Relaxed surfaces of AlNaBi2Cs2 (Ibam)

Miller indices refer to the conventional cell with roughly a = 7.3 Å, b = 17.5 Å, c = 7.1 Å. A slab's termination, or an adsorbate's site, needn't be the most stable one. Unless it was free, the lattice is the bulk crystal's, which may come from another functional.

A (010) slab (4 Al, 8 Bi, 8 Cs and 4 Na atoms), relaxed in r2SCAN:
24
Lattice="7.3005 0 0 0 7.5158 0 0 0 30.9642" pbc="T T F"
Cs 3.65 1.801 8.205
Cs 0 5.715 8.205
Bi 0 2.194 9.596
Bi 3.65 5.322 9.596
Na 1.825 0 11.14
Na 5.475 0 11.14
Al 1.825 3.758 11.138
Al 5.475 3.758 11.138
Bi 3.65 2.207 12.675
Bi 0 5.308 12.675
Cs 0 1.75 14.089
Cs 3.65 5.766 14.089
Cs 3.65 2.008 16.875
Cs 0 5.508 16.875
Bi 0 1.55 18.289
Bi 3.65 5.965 18.289
Al 1.825 0 19.826
Al 5.475 0 19.826
Na 1.825 3.758 19.824
Na 5.475 3.758 19.824
Bi 3.65 1.564 21.368
Bi 0 5.952 21.368
Cs 0 1.957 22.759
Cs 3.65 5.559 22.759
